Relaxed structures: Fm-3m YN(100) on P4/mmm K2PtCl4(001)

4 cells of YN(100) on 1 of K2PtCl4(001), with [01-1] along [100]; the film is strained by +0.9% and +0.9% in the plane and −0.2% along its normal. The learned potential PET-MAD placed the film on the substrate, for up to three pairs of terminations. DFT then relaxed up to 6 Å on each side of the interface, with the rest of the substrate held and the rest of the film rigid, and the same atoms of each slab alone.

The interface (20 Cl, 10 K, 40 N, 5 Pt and 40 Y atoms), relaxed in r2SCAN+rVV10:
115
Lattice="6.9727 0 0 0 6.9727 0 0 0 57.6" pbc="T T F"
K 0.008 3.487 6.893
Cl 1.641 1.631 8.633
Cl 5.329 1.626 8.611
Cl 1.64 5.339 8.637
Cl 5.329 5.336 8.622
Pt 6.971 6.97 8.655
K 3.49 0 10.604
K 6.97 3.489 10.699
Pt 0 0 12.684
Cl 1.636 1.636 12.684
Cl 5.336 1.636 12.684
Cl 1.636 5.336 12.684
Cl 5.336 5.336 12.684
K 3.486 0 14.708
K 0 3.486 14.708
Pt 0 0 16.733
Cl 1.636 1.636 16.733
Cl 5.336 1.636 16.733
Cl 1.636 5.336 16.733
Cl 5.336 5.336 16.733
K 3.486 0 18.757
K 0 3.486 18.757
Pt 0 0 20.781
Cl 1.636 1.636 20.781
Cl 5.336 1.636 20.781
Cl 1.636 5.336 20.781
Cl 5.336 5.336 20.781
K 3.452 0 22.62
K 0.048 3.502 23.063
Cl 5.011 1.712 24.568
Cl 5.013 5.291 24.591
Pt 6.487 0.02 25.169
Cl 0.957 1.74 25.757
Cl 0.965 5.281 25.762
K 3.26 0.03 26.207
N 2.876 0.03 28.897
Y 1.11 1.787 28.853
N 2.864 3.516 28.945
Y 1.11 5.244 28.853
N 6.332 0.029 28.96
Y 4.639 1.792 28.951
N 6.351 3.516 28.983
Y 4.639 5.239 28.95
Y 2.858 0.029 31.268
Y 6.374 0.029 31.282
N 1.132 1.769 31.264
N 4.612 1.774 31.266
Y 2.857 3.516 31.279
Y 6.375 3.516 31.295
N 1.132 5.262 31.265
N 4.612 5.257 31.266
N 2.872 0.029 33.717
N 6.358 0.029 33.717
Y 1.129 1.772 33.717
Y 4.615 1.772 33.717
N 2.872 3.516 33.717
N 6.358 3.516 33.717
Y 1.129 5.259 33.717
Y 4.615 5.259 33.717
Y 2.872 0.029 36.156
Y 6.358 0.029 36.156
N 1.129 1.772 36.156
N 4.615 1.772 36.156
Y 2.872 3.516 36.156
Y 6.358 3.516 36.156
N 1.129 5.259 36.156
N 4.615 5.259 36.156
N 2.872 0.029 38.595
N 6.358 0.029 38.595
Y 1.129 1.772 38.595
Y 4.615 1.772 38.595
N 2.872 3.516 38.595
N 6.358 3.516 38.595
Y 1.129 5.259 38.595
Y 4.615 5.259 38.595
Y 2.872 0.029 41.035
Y 6.358 0.029 41.035
N 1.129 1.772 41.035
N 4.615 1.772 41.035
Y 2.872 3.516 41.035
Y 6.358 3.516 41.035
N 1.129 5.259 41.035
N 4.615 5.259 41.035
N 2.872 0.029 43.474
N 6.358 0.029 43.474
Y 1.129 1.772 43.474
Y 4.615 1.772 43.474
N 2.872 3.516 43.474
N 6.358 3.516 43.474
Y 1.129 5.259 43.474
Y 4.615 5.259 43.474
Y 2.872 0.029 45.913
Y 6.358 0.029 45.913
N 1.129 1.772 45.913
N 4.615 1.772 45.913
Y 2.872 3.516 45.913
Y 6.358 3.516 45.913
N 1.129 5.259 45.913
N 4.615 5.259 45.913
N 2.866 0.028 48.373
N 6.353 0.028 48.373
Y 1.132 1.773 48.356
Y 4.619 1.773 48.356
N 2.866 3.514 48.373
N 6.353 3.514 48.373
Y 1.132 5.26 48.356
Y 4.619 5.26 48.356
Y 2.872 0.027 50.724
Y 6.358 0.027 50.724
N 1.123 1.769 50.691
N 4.609 1.769 50.691
Y 2.872 3.514 50.724
Y 6.358 3.514 50.724
N 1.123 5.255 50.691
N 4.609 5.255 50.691

The strained slab of Fm-3m YN(100) alone (40 N and 40 Y atoms), relaxed in r2SCAN+rVV10:
80
Lattice="6.9727 0 0 0 6.9727 0 0 0 35.84" pbc="T T F"
Y 1.14 1.771 7.017
Y 4.625 1.772 7.017
Y 1.138 5.258 7.017
Y 4.625 5.258 7.017
N 2.878 0.031 7.059
N 6.365 0.031 7.059
N 2.879 3.517 7.059
N 6.365 3.518 7.059
Y 2.882 0.029 9.387
Y 6.369 0.029 9.388
N 1.137 1.773 9.369
N 4.624 1.773 9.369
Y 2.882 3.516 9.388
Y 6.369 3.516 9.388
N 1.137 5.259 9.369
N 4.623 5.259 9.369
N 2.882 0.03 11.824
N 6.368 0.03 11.824
Y 1.138 1.773 11.824
Y 4.625 1.773 11.824
N 2.882 3.517 11.824
N 6.368 3.517 11.824
Y 1.138 5.26 11.824
Y 4.625 5.26 11.824
Y 2.882 0.03 14.263
Y 6.368 0.03 14.263
N 1.138 1.773 14.263
N 4.625 1.773 14.263
Y 2.882 3.517 14.263
Y 6.368 3.517 14.263
N 1.138 5.26 14.263
N 4.625 5.26 14.263
N 2.882 0.03 16.703
N 6.368 0.03 16.703
Y 1.138 1.773 16.703
Y 4.625 1.773 16.703
N 2.882 3.517 16.703
N 6.368 3.517 16.703
Y 1.138 5.26 16.703
Y 4.625 5.26 16.703
Y 2.882 0.03 19.142
Y 6.368 0.03 19.142
N 1.138 1.773 19.142
N 4.625 1.773 19.142
Y 2.882 3.517 19.142
Y 6.368 3.517 19.142
N 1.138 5.26 19.142
N 4.625 5.26 19.142
N 2.882 0.03 21.581
N 6.368 0.03 21.581
Y 1.138 1.773 21.581
Y 4.625 1.773 21.581
N 2.882 3.517 21.581
N 6.368 3.517 21.581
Y 1.138 5.26 21.581
Y 4.625 5.26 21.581
Y 2.882 0.03 24.021
Y 6.368 0.03 24.021
N 1.138 1.773 24.021
N 4.625 1.773 24.021
Y 2.882 3.517 24.021
Y 6.368 3.517 24.021
N 1.138 5.26 24.021
N 4.625 5.26 24.021
N 2.876 0.029 26.481
N 6.362 0.029 26.481
Y 1.142 1.774 26.463
Y 4.628 1.774 26.463
N 2.876 3.515 26.481
N 6.362 3.515 26.481
Y 1.142 5.26 26.463
Y 4.628 5.26 26.463
Y 2.882 0.028 28.831
Y 6.368 0.028 28.831
N 1.133 1.77 28.799
N 4.619 1.77 28.799
Y 2.882 3.514 28.831
Y 6.368 3.514 28.831
N 1.133 5.256 28.799
N 4.619 5.256 28.799
